Relaxed crystal structures

Ra2DyNbO6 (Fm-3m), relaxed in r2SCAN:
{"group": "Fm-3m", "cell": {"a": 8.543}, "sites": [["Ra", "8c", 0.25, 0.25, 0.25], ["Dy", "4a", 0, 0, 0], ["Nb", "4b", 0.5, 0.5, 0.5], ["O", "24e", 0.2649, 0, 0]]}

Pb2ScNbO6 (Fm-3m), relaxed in r2SCAN:
{"group": "Fm-3m", "cell": {"a": 8.133}, "sites": [["Pb", "8c", 0.25, 0.25, 0.25], ["Sc", "4a", 0, 0, 0], ["Nb", "4b", 0.5, 0.5, 0.5], ["O", "24e", 0.2561, 0, 0]]}

Pb2ScNbO6 (R3), relaxed in r2SCAN:
{"group": "R3", "cell": {"a": 5.763, "c": 14.224}, "sites": [["Pb", "3a", 0, 0, 0.279], ["Pb", "3a", 0, 0, 0.7733], ["Sc", "3a", 0, 0, 0.0091], ["Nb", "3a", 0, 0, 0.5077], ["O", "9b", 0.2167, 0.3544, 0.079], ["O", "9b", 0.8022, 0.6666, 0.9089]]}

Pb2LuNbO6 (R3), relaxed in r2SCAN:
{"group": "R3", "cell": {"a": 5.877, "c": 14.45}, "sites": [["Pb", "3a", 0, 0, 0.282], ["Pb", "3a", 0, 0, 0.7736], ["Lu", "3a", 0, 0, 0.008], ["Nb", "3a", 0, 0, 0.5069], ["O", "9b", 0.2432, 0.367, 0.0784], ["O", "9b", 0.7873, 0.661, 0.9057]]}

Ca2AlNbO6 (R-3), relaxed in r2SCAN:
{"group": "R-3", "cell": {"a": 5.407, "c": 13.147}, "sites": [["Ca", "6c", 0, 0, 0.2482], ["Al", "3a", 0, 0, 0], ["Nb", "3b", 0, 0, 0.5], ["O", "18f", 0.2281, 0.3259, 0.0819]]}
